Relaxed structures from a DFT study of Ge on Si's site at the antiphase boundary on (110) in SiC (F-43m)

They can include metastable forms and reference structures, such as a clean host or a free molecule. Learned potentials proposed many of the starting structures, and made any amorphous part.

A guest at one site (C176GeSi175), relaxed in r2SCAN:
352
Lattice="6.1609 -8.7129 0 6.1609 8.7129 0 0 0 34.0665" pbc="T T T"
Si 4.621 -6.329 0.67
Si 7.701 -6.332 0.653
C 6.161 -5.24 0.677
Si 1.54 -1.974 0.666
Si 4.62 -1.973 0.663
Si 7.701 -1.973 0.669
Si 10.782 -1.973 0.663
C 3.084 -0.889 0.667
C 6.161 -0.883 0.676
C 9.241 -0.883 0.676
Si 4.621 2.384 0.67
Si 7.701 2.384 0.67
C 3.08 3.473 0.677
C 6.161 3.474 0.677
C 9.241 3.474 0.677
C 6.158 7.824 0.667
C 1.54 1.254 2.146
Si 6.155 -8.516 2.209
Si 3.079 -4.146 2.22
Si 6.151 -4.138 2.217
Si 9.251 -4.138 2.217
C 4.615 -3.053 2.2
C 7.701 -3.061 2.205
Si 3.086 0.197 2.209
Si 6.161 0.208 2.221
Si 9.241 0.208 2.221
C 4.62 1.296 2.205
C 7.701 1.296 2.205
C 10.782 1.296 2.205
Si 6.163 4.567 2.22
C 4.626 5.66 2.2
C 7.701 5.655 2.203
Si 4.606 -6.325 3.739
Ge 7.701 -6.33 3.735
Si 1.54 -1.969 3.739
Si 4.619 -1.968 3.738
Si 7.701 -1.972 3.739
Si 10.783 -1.968 3.738
Si 4.635 2.388 3.739
Si 7.701 2.386 3.739
C 6.106 -5.201 3.776
C 3.079 -0.881 3.774
C 6.161 -0.884 3.774
C 9.241 -0.884 3.775
C 3.135 3.512 3.776
C 6.168 3.475 3.775
C 9.234 3.475 3.775
C 6.162 7.832 3.774
Si 6.155 -8.511 5.339
Si 3.078 -4.142 5.328
Si 6.151 -4.133 5.334
Si 9.251 -4.133 5.334
C 4.614 -3.054 5.257
C 7.701 -3.063 5.254
Si 3.086 0.202 5.339
Si 6.161 0.212 5.328
Si 9.241 0.212 5.328
C 1.54 1.257 5.313
C 4.62 1.294 5.253
C 7.701 1.294 5.253
C 10.782 1.294 5.253
Si 6.163 4.571 5.328
C 4.627 5.659 5.257
C 7.701 5.653 5.254
Si 4.62 -6.338 6.779
Si 7.701 -6.337 6.799
Si 1.54 -1.983 6.782
Si 4.622 -1.982 6.785
Si 7.701 -1.981 6.78
Si 10.781 -1.982 6.785
Si 4.621 2.375 6.779
Si 7.701 2.375 6.778
C 6.16 -5.242 6.91
C 3.084 -0.894 6.918
C 6.161 -0.887 6.91
C 9.241 -0.887 6.91
C 3.082 3.471 6.91
C 6.161 3.469 6.909
C 9.241 3.469 6.909
C 6.157 7.819 6.919
C 6.162 -4.558 8.399
C 3.08 -0.2 8.4
C 6.161 -0.2 8.396
C 9.241 -0.2 8.396
C 3.08 4.155 8.399
C 6.161 4.155 8.396
C 9.242 4.155 8.396
C 6.161 8.513 8.4
Si 4.622 -3.465 8.529
Si 7.701 -3.463 8.528
Si 1.54 0.894 8.537
Si 4.62 0.894 8.527
Si 7.701 0.894 8.526
Si 10.782 0.894 8.527
Si 4.619 5.248 8.529
Si 7.701 5.248 8.527
Si 6.162 -5.658 9.98
Si 3.08 -1.3 9.979
Si 6.161 -1.3 9.977
Si 9.241 -1.3 9.977
Si 3.08 3.055 9.98
Si 6.161 3.056 9.977
Si 9.242 3.056 9.977
Si 6.161 7.413 9.979
C 4.621 -2.382 10.052
C 7.701 -2.382 10.052
C 1.54 1.974 10.06
C 4.621 1.974 10.052
C 7.701 1.974 10.051
C 10.782 1.974 10.052
C 4.621 6.331 10.052
C 7.701 6.331 10.052
C 6.161 -4.56 11.53
C 3.081 -0.205 11.531
C 6.161 -0.204 11.529
C 9.241 -0.204 11.529
C 3.081 4.153 11.53
C 6.161 4.152 11.529
C 9.241 4.152 11.529
C 6.161 8.508 11.531
Si 4.621 -3.474 11.566
Si 7.701 -3.473 11.565
Si 1.54 0.882 11.57
Si 4.621 0.883 11.565
Si 7.701 0.883 11.565
Si 10.782 0.883 11.565
Si 4.621 5.239 11.566
Si 7.701 5.239 11.565
Si 6.161 -5.654 13.082
C 4.621 -2.385 13.099
C 7.701 -2.385 13.098
Si 3.081 -1.298 13.083
Si 6.161 -1.297 13.081
Si 9.241 -1.297 13.081
C 1.54 1.972 13.101
C 4.621 1.972 13.098
C 7.701 1.972 13.098
C 10.782 1.972 13.098
Si 3.08 3.059 13.082
Si 6.161 3.059 13.081
Si 9.242 3.059 13.081
C 4.621 6.328 13.099
C 7.701 6.328 13.098
Si 6.161 7.415 13.083
C 6.161 -4.562 14.626
Si 4.621 -3.473 14.632
Si 7.701 -3.473 14.632
C 3.081 -0.206 14.626
C 6.161 -0.206 14.625
C 9.242 -0.206 14.625
Si 1.54 0.883 14.634
Si 4.621 0.883 14.632
Si 7.701 0.883 14.632
Si 10.782 0.883 14.632
C 3.081 4.151 14.626
C 6.161 4.15 14.625
C 9.242 4.15 14.625
Si 4.621 5.24 14.632
Si 7.701 5.24 14.632
C 6.161 8.507 14.626
Si 6.161 -5.653 16.169
C 4.621 -2.385 16.169
C 7.701 -2.385 16.169
Si 3.081 -1.296 16.169
Si 6.161 -1.296 16.169
Si 9.242 -1.296 16.169
C 1.54 1.972 16.17
C 4.621 1.972 16.169
C 7.701 1.972 16.169
C 10.782 1.972 16.169
Si 3.081 3.06 16.169
Si 6.161 3.06 16.169
Si 9.242 3.06 16.169
C 4.621 6.328 16.169
C 7.701 6.328 16.169
Si 6.161 7.416 16.169
C 6.161 -4.563 17.713
Si 4.621 -3.473 17.706
Si 7.701 -3.473 17.706
C 3.081 -0.206 17.713
C 6.161 -0.206 17.713
C 9.242 -0.206 17.713
Si 1.54 0.883 17.706
Si 4.621 0.883 17.706
Si 7.701 0.883 17.706
Si 10.782 0.883 17.706
C 3.081 4.15 17.713
C 6.161 4.15 17.713
C 9.242 4.15 17.713
Si 4.621 5.24 17.706
Si 7.701 5.24 17.706
C 6.161 8.507 17.713
C 4.621 -2.385 19.24
C 7.701 -2.385 19.24
C 1.54 1.971 19.24
C 4.621 1.971 19.24
C 7.701 1.971 19.239
C 10.782 1.971 19.24
C 4.621 6.328 19.24
C 7.701 6.328 19.24
Si 6.161 -5.654 19.256
Si 3.081 -1.298 19.256
Si 6.161 -1.297 19.256
Si 9.242 -1.297 19.256
Si 3.081 3.059 19.256
Si 6.161 3.059 19.256
Si 9.242 3.059 19.256
Si 6.161 7.415 19.256
C 6.161 -4.561 20.808
Si 4.621 -3.474 20.772
Si 7.701 -3.474 20.772
C 3.081 -0.205 20.808
C 6.161 -0.205 20.808
C 9.242 -0.205 20.808
Si 1.54 0.882 20.772
Si 4.621 0.882 20.772
Si 7.701 0.882 20.772
Si 10.782 0.882 20.772
C 3.081 4.152 20.808
C 6.161 4.152 20.808
C 9.242 4.152 20.808
Si 4.621 5.239 20.772
Si 7.701 5.239 20.772
C 6.161 8.508 20.808
C 4.621 -2.383 22.285
C 7.701 -2.383 22.285
C 1.54 1.974 22.285
C 4.621 1.974 22.285
C 7.701 1.974 22.285
C 10.782 1.974 22.285
C 4.621 6.33 22.285
C 7.701 6.33 22.285
Si 6.161 -5.658 22.36
Si 3.081 -1.301 22.36
Si 6.161 -1.301 22.36
Si 9.242 -1.301 22.36
Si 3.081 3.055 22.36
Si 6.161 3.055 22.36
Si 9.242 3.055 22.36
Si 6.161 7.412 22.36
Si 4.621 -3.464 23.809
Si 7.701 -3.464 23.81
Si 1.54 0.892 23.809
Si 4.621 0.892 23.81
Si 7.701 0.892 23.81
Si 10.782 0.892 23.81
Si 4.621 5.249 23.809
Si 7.701 5.248 23.81
C 6.161 -4.558 23.939
C 3.081 -0.202 23.939
C 6.161 -0.201 23.94
C 9.242 -0.201 23.94
C 3.081 4.155 23.939
C 6.161 4.155 23.94
C 9.242 4.155 23.94
C 6.161 8.511 23.939
C 6.161 -5.245 25.425
C 3.081 -0.889 25.425
C 6.161 -0.889 25.426
C 9.242 -0.889 25.426
C 3.081 3.467 25.425
C 6.161 3.467 25.426
C 9.242 3.467 25.426
C 6.161 7.824 25.425
Si 4.621 -6.339 25.556
Si 7.701 -6.339 25.555
Si 1.54 -1.983 25.556
Si 4.621 -1.983 25.556
Si 7.701 -1.983 25.556
Si 10.782 -1.983 25.556
Si 4.621 2.374 25.556
Si 7.701 2.374 25.556
Si 6.161 -8.502 27.005
Si 3.081 -4.146 27.006
Si 6.161 -4.146 27.005
Si 9.242 -4.146 27.005
Si 3.081 0.211 27.005
Si 6.161 0.211 27.006
Si 9.242 0.211 27.006
Si 6.161 4.567 27.006
C 4.621 -3.064 27.08
C 7.701 -3.064 27.08
C 1.54 1.292 27.078
C 4.621 1.292 27.08
C 7.701 1.292 27.08
C 10.782 1.292 27.08
C 4.621 5.649 27.08
C 7.701 5.648 27.08
Si 4.621 -6.329 28.593
Si 7.701 -6.329 28.591
C 6.161 -5.242 28.557
Si 1.54 -1.973 28.593
Si 4.621 -1.973 28.593
Si 7.701 -1.972 28.593
Si 10.782 -1.973 28.593
C 3.081 -0.886 28.556
C 6.161 -0.886 28.558
C 9.242 -0.886 28.558
Si 4.621 2.384 28.593
Si 7.701 2.384 28.594
C 3.08 3.471 28.557
C 6.161 3.471 28.557
C 9.242 3.471 28.557
C 6.161 7.827 28.556
Si 6.161 -8.506 30.108
Si 3.081 -4.149 30.11
Si 6.161 -4.149 30.109
Si 9.241 -4.149 30.109
C 4.621 -3.062 30.125
C 7.701 -3.061 30.126
Si 3.081 0.207 30.108
Si 6.161 0.207 30.11
Si 9.242 0.207 30.11
C 1.54 1.294 30.121
C 4.621 1.295 30.126
C 7.701 1.295 30.127
C 10.782 1.295 30.126
Si 6.161 4.563 30.11
C 4.621 5.651 30.125
C 7.701 5.651 30.126
Si 4.621 -6.33 31.66
Si 7.701 -6.33 31.653
C 6.161 -5.241 31.652
Si 1.54 -1.974 31.659
Si 4.621 -1.974 31.659
Si 7.701 -1.973 31.661
Si 10.781 -1.974 31.659
C 3.081 -0.885 31.651
C 6.161 -0.884 31.654
C 9.241 -0.884 31.654
Si 4.621 2.383 31.66
Si 7.701 2.383 31.661
C 3.08 3.472 31.652
C 6.161 3.472 31.653
C 9.242 3.472 31.653
C 6.161 7.828 31.651
Si 6.161 -8.507 33.193
Si 3.081 -4.151 33.197
Si 6.162 -4.151 33.197
Si 9.241 -4.151 33.197
C 4.622 -3.064 33.196
C 7.701 -3.062 33.198
Si 3.081 0.206 33.193
Si 6.161 0.207 33.198
Si 9.241 0.207 33.198
C 1.54 1.295 33.185
C 4.621 1.296 33.198
C 7.701 1.296 33.199
C 10.782 1.296 33.198
Si 6.161 4.562 33.197
C 4.619 5.649 33.196
C 7.701 5.65 33.196

A guest at one site (C176GeSi175), relaxed in r2SCAN:
352
Lattice="6.1609 -8.7129 0 6.1609 8.7129 0 0 0 34.0665" pbc="T T T"
C 6.161 7.792 0.621
Si 4.611 -6.318 0.664
Si 7.71 -6.318 0.664
C 6.161 -5.239 0.677
Si 1.545 -1.982 0.66
Si 4.621 -1.973 0.67
Si 7.701 -1.973 0.67
Si 10.776 -1.982 0.66
C 3.08 -0.882 0.678
C 6.161 -0.883 0.677
C 9.241 -0.883 0.677
Si 4.622 2.386 0.67
Si 7.699 2.386 0.67
C 3.086 3.482 0.673
C 6.161 3.477 0.676
C 9.235 3.482 0.673
Ge 6.161 -8.505 2.225
Si 3.078 -4.145 2.222
Si 6.161 -4.148 2.222
Si 9.243 -4.145 2.222
C 4.62 -3.06 2.206
C 7.701 -3.06 2.206
Si 3.094 0.211 2.222
Si 6.161 0.209 2.222
Si 9.227 0.211 2.222
C 1.596 1.337 2.205
C 4.628 1.299 2.206
C 7.693 1.299 2.206
C 10.726 1.336 2.205
Si 6.161 4.567 2.222
C 4.622 5.656 2.206
C 7.7 5.656 2.206
Si 4.611 -6.317 3.746
Si 7.71 -6.317 3.746
Si 4.621 -1.972 3.74
Si 7.701 -1.972 3.74
Si 4.622 2.387 3.741
Si 7.699 2.387 3.741
C 6.161 -5.241 3.775
Si 1.546 -1.982 3.752
Si 10.776 -1.982 3.751
C 3.08 -0.884 3.775
C 6.161 -0.885 3.775
C 9.241 -0.884 3.775
C 3.086 3.48 3.78
C 6.161 3.475 3.777
C 9.235 3.48 3.78
C 6.161 7.788 3.836
Si 6.161 -8.503 5.346
Si 3.08 -4.146 5.335
Si 6.161 -4.144 5.329
Si 9.241 -4.146 5.335
C 4.62 -3.063 5.255
C 7.701 -3.063 5.255
Si 3.08 0.212 5.328
Si 6.161 0.212 5.328
Si 9.241 0.212 5.328
C 1.539 1.294 5.253
C 4.621 1.294 5.254
C 7.701 1.294 5.254
C 10.782 1.294 5.253
Si 6.161 4.566 5.333
C 4.617 5.644 5.264
C 7.704 5.644 5.264
Si 4.622 -6.34 6.781
Si 7.7 -6.34 6.781
Si 1.54 -1.981 6.784
Si 4.621 -1.982 6.78
Si 7.701 -1.982 6.78
Si 10.781 -1.981 6.784
Si 4.62 2.373 6.78
Si 7.701 2.373 6.78
C 6.161 -5.245 6.91
C 3.08 -0.888 6.91
C 6.161 -0.888 6.909
C 9.241 -0.888 6.91
C 3.079 3.465 6.913
C 6.161 3.466 6.911
C 9.243 3.465 6.913
C 6.161 7.826 6.922
C 6.161 -4.557 8.396
C 3.08 -0.201 8.397
C 6.161 -0.201 8.396
C 9.242 -0.201 8.397
C 3.08 4.155 8.398
C 6.161 4.155 8.397
C 9.242 4.155 8.398
C 6.161 8.511 8.406
Si 4.621 -3.464 8.527
Si 7.701 -3.464 8.527
Si 1.539 0.892 8.529
Si 4.62 0.892 8.527
Si 7.701 0.892 8.527
Si 10.782 0.892 8.529
Si 4.62 5.249 8.529
Si 7.701 5.249 8.529
Si 6.161 -5.657 9.977
Si 3.08 -1.301 9.977
Si 6.161 -1.301 9.977
Si 9.241 -1.301 9.977
Si 3.08 3.056 9.978
Si 6.161 3.055 9.977
Si 9.241 3.056 9.978
Si 6.161 7.411 9.981
C 4.621 -2.383 10.051
C 7.701 -2.383 10.051
C 1.54 1.974 10.052
C 4.621 1.974 10.051
C 7.701 1.974 10.051
C 10.781 1.974 10.052
C 4.62 6.33 10.053
C 7.701 6.33 10.053
C 6.161 -4.561 11.529
C 3.08 -0.205 11.529
C 6.161 -0.205 11.529
C 9.241 -0.205 11.529
C 3.08 4.152 11.53
C 6.161 4.152 11.529
C 9.241 4.152 11.53
C 6.161 8.508 11.531
Si 4.621 -3.474 11.565
Si 7.701 -3.474 11.565
Si 1.54 0.882 11.566
Si 4.621 0.882 11.565
Si 7.701 0.882 11.565
Si 10.782 0.882 11.566
Si 4.621 5.238 11.566
Si 7.701 5.238 11.566
Si 6.161 -5.654 13.081
C 4.621 -2.385 13.098
C 7.701 -2.385 13.098
Si 3.08 -1.298 13.081
Si 6.161 -1.297 13.081
Si 9.242 -1.298 13.081
C 1.54 1.971 13.098
C 4.621 1.971 13.098
C 7.701 1.971 13.098
C 10.782 1.971 13.098
Si 3.08 3.059 13.082
Si 6.161 3.059 13.081
Si 9.242 3.059 13.082
C 4.621 6.328 13.098
C 7.701 6.328 13.098
Si 6.161 7.415 13.083
C 6.161 -4.563 14.625
Si 4.621 -3.473 14.632
Si 7.701 -3.473 14.632
C 3.081 -0.206 14.625
C 6.161 -0.206 14.625
C 9.242 -0.206 14.625
Si 1.54 0.883 14.632
Si 4.621 0.883 14.632
Si 7.701 0.883 14.632
Si 10.782 0.883 14.632
C 3.081 4.15 14.625
C 6.161 4.15 14.625
C 9.242 4.15 14.625
Si 4.621 5.239 14.632
Si 7.701 5.24 14.632
C 6.161 8.507 14.626
Si 6.161 -5.653 16.169
C 4.621 -2.385 16.168
C 7.701 -2.385 16.169
Si 3.081 -1.296 16.169
Si 6.161 -1.296 16.168
Si 9.242 -1.296 16.169
C 1.54 1.971 16.169
C 4.621 1.971 16.169
C 7.701 1.971 16.169
C 10.782 1.971 16.169
Si 3.081 3.06 16.169
Si 6.161 3.06 16.169
Si 9.242 3.06 16.169
C 4.621 6.328 16.169
C 7.701 6.328 16.169
Si 6.161 7.416 16.169
C 6.161 -4.563 17.712
Si 4.621 -3.473 17.705
Si 7.701 -3.473 17.705
C 3.081 -0.206 17.712
C 6.161 -0.206 17.712
C 9.242 -0.206 17.712
Si 1.54 0.883 17.705
Si 4.621 0.883 17.705
Si 7.701 0.883 17.705
Si 10.782 0.883 17.705
C 3.081 4.15 17.712
C 6.161 4.15 17.712
C 9.242 4.15 17.712
Si 4.621 5.24 17.705
Si 7.701 5.24 17.705
C 6.161 8.507 17.712
C 4.621 -2.385 19.239
C 7.701 -2.385 19.239
C 1.54 1.971 19.239
C 4.621 1.971 19.239
C 7.701 1.971 19.239
C 10.782 1.971 19.239
C 4.621 6.328 19.239
C 7.701 6.328 19.239
Si 6.161 -5.654 19.256
Si 3.081 -1.298 19.256
Si 6.161 -1.298 19.256
Si 9.242 -1.298 19.256
Si 3.081 3.059 19.256
Si 6.161 3.059 19.256
Si 9.242 3.059 19.256
Si 6.161 7.415 19.256
C 6.161 -4.561 20.808
Si 4.621 -3.474 20.772
Si 7.701 -3.474 20.772
C 3.081 -0.205 20.808
C 6.161 -0.205 20.808
C 9.242 -0.205 20.808
Si 1.54 0.882 20.772
Si 4.621 0.882 20.772
Si 7.701 0.882 20.772
Si 10.782 0.882 20.772
C 3.081 4.152 20.808
C 6.161 4.152 20.808
C 9.242 4.152 20.808
Si 4.621 5.239 20.772
Si 7.701 5.239 20.772
C 6.161 8.508 20.808
C 4.621 -2.383 22.285
C 7.701 -2.383 22.285
C 1.54 1.974 22.285
C 4.621 1.974 22.285
C 7.701 1.974 22.285
C 10.782 1.974 22.285
C 4.621 6.33 22.285
C 7.701 6.33 22.285
Si 6.161 -5.657 22.359
Si 3.081 -1.301 22.359
Si 6.161 -1.301 22.359
Si 9.242 -1.301 22.359
Si 3.081 3.055 22.359
Si 6.161 3.055 22.359
Si 9.242 3.055 22.359
Si 6.161 7.412 22.359
Si 4.621 -3.464 23.809
Si 7.701 -3.464 23.809
Si 1.54 0.892 23.809
Si 4.621 0.892 23.809
Si 7.701 0.892 23.809
Si 10.782 0.892 23.809
Si 4.621 5.249 23.809
Si 7.701 5.249 23.809
C 6.161 -4.558 23.939
C 3.081 -0.201 23.939
C 6.161 -0.201 23.939
C 9.242 -0.201 23.939
C 3.081 4.155 23.939
C 6.161 4.155 23.939
C 9.242 4.155 23.939
C 6.161 8.512 23.938
C 6.161 -5.245 25.425
C 3.081 -0.889 25.425
C 6.161 -0.889 25.426
C 9.241 -0.889 25.425
C 3.08 3.468 25.425
C 6.161 3.468 25.425
C 9.242 3.468 25.425
C 6.161 7.824 25.424
Si 4.621 -6.339 25.555
Si 7.701 -6.339 25.555
Si 1.54 -1.982 25.555
Si 4.621 -1.982 25.556
Si 7.701 -1.982 25.556
Si 10.782 -1.982 25.555
Si 4.621 2.374 25.556
Si 7.701 2.374 25.556
Si 6.161 -8.502 27.003
Si 3.081 -4.145 27.005
Si 6.161 -4.145 27.006
Si 9.241 -4.145 27.005
Si 3.08 0.211 27.005
Si 6.161 0.211 27.006
Si 9.241 0.211 27.005
Si 6.161 4.567 27.005
C 4.621 -3.063 27.08
C 7.701 -3.063 27.08
C 1.54 1.293 27.079
C 4.621 1.293 27.08
C 7.701 1.293 27.08
C 10.782 1.293 27.079
C 4.621 5.649 27.079
C 7.701 5.649 27.079
Si 4.621 -6.328 28.592
Si 7.701 -6.328 28.592
C 6.161 -5.241 28.557
Si 1.54 -1.972 28.591
Si 4.621 -1.972 28.593
Si 7.701 -1.972 28.593
Si 10.782 -1.972 28.591
C 3.08 -0.885 28.557
C 6.161 -0.885 28.558
C 9.241 -0.885 28.557
Si 4.621 2.384 28.593
Si 7.701 2.384 28.593
C 3.08 3.471 28.557
C 6.161 3.471 28.557
C 9.241 3.471 28.557
C 6.161 7.827 28.553
Si 6.161 -8.505 30.103
Si 3.081 -4.149 30.109
Si 6.161 -4.148 30.11
Si 9.241 -4.149 30.109
C 4.621 -3.06 30.127
C 7.701 -3.06 30.127
Si 3.08 0.208 30.109
Si 6.161 0.208 30.11
Si 9.241 0.208 30.109
C 1.54 1.295 30.125
C 4.621 1.295 30.126
C 7.701 1.295 30.126
C 10.782 1.295 30.125
Si 6.161 4.564 30.109
C 4.62 5.651 30.124
C 7.701 5.651 30.124
C 6.161 7.83 31.642
Si 4.621 -6.33 31.659
Si 7.7 -6.33 31.659
C 6.161 -5.24 31.654
Si 1.54 -1.973 31.657
Si 4.621 -1.972 31.661
Si 7.701 -1.972 31.661
Si 10.781 -1.973 31.657
C 3.08 -0.883 31.654
C 6.161 -0.882 31.655
C 9.241 -0.883 31.654
Si 4.62 2.383 31.66
Si 7.701 2.383 31.66
C 3.079 3.472 31.652
C 6.161 3.472 31.653
C 9.242 3.472 31.652
Si 6.161 -8.508 33.183
Si 3.08 -4.149 33.193
Si 6.161 -4.149 33.198
Si 9.242 -4.149 33.193
C 4.62 -3.06 33.198
C 7.701 -3.06 33.198
Si 3.08 0.207 33.199
Si 6.161 0.207 33.199
Si 9.241 0.207 33.199
C 1.54 1.296 33.199
C 4.621 1.297 33.199
C 7.701 1.297 33.199
C 10.782 1.296 33.199
Si 6.161 4.563 33.195
C 4.618 5.648 33.19
C 7.704 5.648 33.19
